Relaxed surfaces of Mn5SiB2 (I4/mcm)

Miller indices refer to the conventional cell with roughly a = 5.6 Å, c = 10.3 Å. A slab's termination, or an adsorbate's site, needn't be the most stable one. Unless it was free, the lattice is the bulk crystal's, which may come from another functional.

A (112) slab with Cl added as an adsorbate (24 B, 1 Cl, 60 Mn and 12 Si atoms, net moment 115.1 μB), relaxed in RPBE with the first 52 atoms held:
97
Lattice="7.932 0 0 0 13.0738 0 0 0 23.738" pbc="T T F"
Mn 0.172 8.897 5.856
Mn 3.794 8.897 5.856
Mn 5.949 7.386 6.28
Mn 5.949 1.077 6.385
Mn 4.543 4.64 6.669
Mn 7.355 4.64 6.669
B 5.949 9.565 6.658
Mn 4.58 11.235 6.681
Mn 7.318 11.235 6.681
B 5.949 3.121 6.846
Si 0.092 6.834 7.316
Si 3.874 6.834 7.316
Si 0.071 0.301 7.367
Si 3.895 0.301 7.367
B 1.086 10.178 7.4
B 2.88 10.178 7.4
B 1.098 3.644 7.527
B 2.868 3.644 7.527
Mn 1.983 1.698 7.553
Mn 1.983 8.255 7.553
Mn 1.983 5.51 7.814
Mn 1.983 12.034 7.795
Mn 4.515 2.474 8.205
Mn 7.383 2.474 8.205
B 5.949 10.658 8.24
B 5.949 4.175 8.296
Mn 4.592 8.979 8.311
Mn 7.306 8.979 8.311
Mn 5.949 6.347 8.687
Mn 5.949 12.832 8.665
Mn 3.983 4.812 9.084
Mn 7.915 4.812 9.084
Mn 3.974 11.319 9.071
Mn 7.924 11.319 9.071
Mn 1.983 9.823 9.396
Mn 1.983 3.369 9.466
Mn 0.637 7.128 9.734
Mn 3.329 7.128 9.734
Mn 0.615 0.572 9.755
Mn 3.351 0.572 9.755
B 1.983 5.449 9.918
B 1.983 11.962 9.898
Mn 5.949 4.095 10.448
Mn 5.949 10.606 10.445
Si 3.984 2.747 10.619
Si 7.914 2.747 10.619
B 5.007 6.033 10.626
B 6.89 6.033 10.626
Si 3.97 9.284 10.619
Si 7.928 9.284 10.619
B 5.007 12.535 10.612
B 6.89 12.535 10.612
Mn 5.949 1.4 10.786
Mn 5.949 7.964 10.807
B 1.983 0.043 11.318
B 1.983 6.598 11.334
Mn 0.614 4.92 11.484
Mn 3.352 4.92 11.484
Mn 0.638 11.439 11.5
Mn 3.328 11.439 11.5
Mn 1.983 2.122 11.772
Mn 1.983 8.732 11.815
Mn 3.983 0.68 12.15
Mn 7.915 0.68 12.151
Mn 3.977 7.245 12.163
Mn 7.922 7.245 12.164
Mn 5.949 5.738 12.577
Mn 5.949 12.219 12.553
B 5.949 1.316 12.94
Mn 4.514 3.014 13.034
Mn 7.384 3.014 13.034
B 5.949 7.904 13.004
Mn 4.58 9.578 12.966
Mn 7.318 9.578 12.967
Mn 1.983 6.527 13.431
Mn 1.983 13.053 13.42
Mn 1.983 10.313 13.592
B 1.098 1.843 13.711
B 2.868 1.843 13.711
Mn 1.983 3.791 13.691
B 1.086 8.385 13.801
B 2.88 8.385 13.8
Si 0.072 5.189 13.872
Si 3.894 5.188 13.872
Si 0.09 11.726 13.911
Si 3.877 11.726 13.91
B 5.949 2.366 14.391
Mn 4.545 0.844 14.567
Mn 7.353 0.844 14.567
Mn 4.572 7.331 14.57
Mn 7.326 7.331 14.57
B 5.948 8.985 14.565
Mn 5.949 4.413 14.852
Mn 5.949 11.134 14.943
Mn 0.3 9.681 15.418
Mn 3.668 9.68 15.417
Cl 1.985 9.724 17.111

A (112) slab with Cl added as an adsorbate (24 B, 1 Cl, 60 Mn and 12 Si atoms, net moment 115.7 μB), relaxed in RPBE with the first 52 atoms held:
97
Lattice="7.932 0 0 0 13.0738 0 0 0 23.738" pbc="T T F"
Mn 0.172 8.897 5.856
Mn 3.794 8.897 5.856
Mn 5.949 7.386 6.28
Mn 5.949 1.077 6.385
Mn 4.543 4.64 6.669
Mn 7.355 4.64 6.669
B 5.949 9.565 6.658
Mn 4.58 11.235 6.681
Mn 7.318 11.235 6.681
B 5.949 3.121 6.846
Si 0.092 6.834 7.316
Si 3.874 6.834 7.316
Si 0.071 0.301 7.367
Si 3.895 0.301 7.367
B 1.086 10.178 7.4
B 2.88 10.178 7.4
B 1.098 3.644 7.527
B 2.868 3.644 7.527
Mn 1.983 1.698 7.553
Mn 1.983 8.255 7.553
Mn 1.983 5.51 7.814
Mn 1.983 12.034 7.795
Mn 4.515 2.474 8.205
Mn 7.383 2.474 8.205
B 5.949 10.658 8.24
B 5.949 4.175 8.296
Mn 4.592 8.979 8.311
Mn 7.306 8.979 8.311
Mn 5.949 6.347 8.687
Mn 5.949 12.832 8.665
Mn 3.983 4.812 9.084
Mn 7.915 4.812 9.084
Mn 3.974 11.319 9.071
Mn 7.924 11.319 9.071
Mn 1.983 9.823 9.396
Mn 1.983 3.369 9.466
Mn 0.637 7.128 9.734
Mn 3.329 7.128 9.734
Mn 0.615 0.572 9.755
Mn 3.351 0.572 9.755
B 1.983 5.449 9.918
B 1.983 11.962 9.898
Mn 5.949 4.095 10.448
Mn 5.949 10.606 10.445
Si 3.984 2.747 10.619
Si 7.914 2.747 10.619
B 5.007 6.033 10.626
B 6.89 6.033 10.626
Si 3.97 9.284 10.619
Si 7.928 9.284 10.619
B 5.007 12.535 10.612
B 6.89 12.535 10.612
Mn 5.949 1.399 10.795
Mn 5.949 7.962 10.809
B 1.983 0.046 11.32
B 1.983 6.608 11.341
Mn 0.62 4.92 11.468
Mn 3.346 4.92 11.468
Mn 0.639 11.439 11.503
Mn 3.327 11.439 11.503
Mn 1.983 2.128 11.772
Mn 1.983 8.748 11.854
Mn 3.983 0.684 12.155
Mn 7.915 0.684 12.155
Mn 3.976 7.248 12.188
Mn 7.922 7.248 12.188
Mn 5.949 5.732 12.553
Mn 5.949 12.227 12.552
B 5.949 1.322 12.949
Mn 4.587 9.579 12.927
Mn 7.311 9.579 12.927
Mn 4.522 3.018 13.033
Mn 7.376 3.018 13.033
B 5.949 7.896 13.024
Mn 1.983 6.537 13.449
Mn 1.983 13.061 13.423
B 1.097 1.853 13.711
B 2.869 1.853 13.711
Mn 1.983 3.797 13.687
Mn 1.983 10.311 13.668
Si 0.068 5.191 13.809
Si 3.898 5.191 13.809
B 1.081 8.386 13.864
B 2.885 8.386 13.864
Si 0.095 11.732 13.917
Si 3.871 11.732 13.917
B 5.949 2.387 14.4
B 5.949 9.053 14.543
Mn 4.545 0.856 14.573
Mn 7.353 0.856 14.573
Mn 4.599 7.298 14.627
Mn 7.299 7.298 14.627
Mn 5.949 4.456 14.897
Mn 5.949 11.199 14.959
Mn 0.152 9.683 15.378
Mn 3.814 9.683 15.378
Cl 5.949 6.334 16.514

A (112) slab (24 B, 60 Mn and 12 Si atoms, net moment 115.8 μB), relaxed in RPBE with the first 52 atoms held:
96
Lattice="7.932 0 0 0 13.0738 0 0 0 23.738" pbc="T T F"
Mn 0.172 8.897 5.856
Mn 3.794 8.897 5.856
Mn 5.949 7.386 6.28
Mn 5.949 1.077 6.385
Mn 4.543 4.64 6.669
Mn 7.355 4.64 6.669
B 5.949 9.565 6.658
Mn 4.58 11.235 6.681
Mn 7.318 11.235 6.681
B 5.949 3.121 6.846
Si 0.092 6.834 7.316
Si 3.874 6.834 7.316
Si 0.071 0.301 7.367
Si 3.895 0.301 7.367
B 1.086 10.178 7.4
B 2.88 10.178 7.4
B 1.098 3.644 7.527
B 2.868 3.644 7.527
Mn 1.983 1.698 7.553
Mn 1.983 8.255 7.553
Mn 1.983 5.51 7.814
Mn 1.983 12.034 7.795
Mn 4.515 2.474 8.205
Mn 7.383 2.474 8.205
B 5.949 10.658 8.24
B 5.949 4.175 8.296
Mn 4.592 8.979 8.311
Mn 7.306 8.979 8.311
Mn 5.949 6.347 8.687
Mn 5.949 12.832 8.665
Mn 3.983 4.812 9.084
Mn 7.915 4.812 9.084
Mn 3.974 11.319 9.071
Mn 7.924 11.319 9.071
Mn 1.983 9.823 9.396
Mn 1.983 3.369 9.466
Mn 0.637 7.128 9.734
Mn 3.329 7.128 9.734
Mn 0.615 0.572 9.755
Mn 3.351 0.572 9.755
B 1.983 5.449 9.918
B 1.983 11.962 9.898
Mn 5.949 4.095 10.448
Mn 5.949 10.606 10.445
Si 3.984 2.747 10.619
Si 7.914 2.747 10.619
B 5.007 6.033 10.626
B 6.89 6.033 10.626
Si 3.97 9.284 10.619
Si 7.928 9.284 10.619
B 5.007 12.535 10.612
B 6.89 12.535 10.612
Mn 5.949 1.399 10.787
Mn 5.949 7.962 10.794
B 1.983 0.044 11.32
B 1.983 6.606 11.339
Mn 0.615 4.922 11.483
Mn 3.351 4.922 11.483
Mn 0.637 11.439 11.504
Mn 3.329 11.439 11.504
Mn 1.983 2.125 11.771
Mn 1.983 8.745 11.84
Mn 3.984 0.682 12.152
Mn 7.914 0.682 12.153
Mn 3.974 7.249 12.167
Mn 7.924 7.249 12.167
Mn 5.949 5.736 12.573
Mn 5.949 12.222 12.551
B 5.949 1.32 12.94
Mn 4.592 9.589 12.927
Mn 7.306 9.589 12.928
Mn 4.515 3.02 13.033
Mn 7.383 3.02 13.033
B 5.949 7.91 13
Mn 1.983 6.533 13.442
Mn 1.983 13.057 13.424
B 1.098 1.849 13.711
B 2.868 1.849 13.711
Mn 1.983 3.796 13.686
Mn 1.983 10.313 13.69
B 1.086 8.389 13.837
B 2.881 8.389 13.836
Si 0.071 5.193 13.87
Si 3.895 5.192 13.87
Si 0.092 11.732 13.92
Si 3.875 11.732 13.92
B 5.949 2.372 14.391
Mn 4.543 0.852 14.567
Mn 7.355 0.852 14.567
Mn 4.58 7.332 14.558
Mn 7.319 7.332 14.558
B 5.948 8.999 14.579
Mn 5.949 4.417 14.851
Mn 5.949 11.178 14.953
Mn 0.181 9.671 15.385
Mn 3.787 9.67 15.384
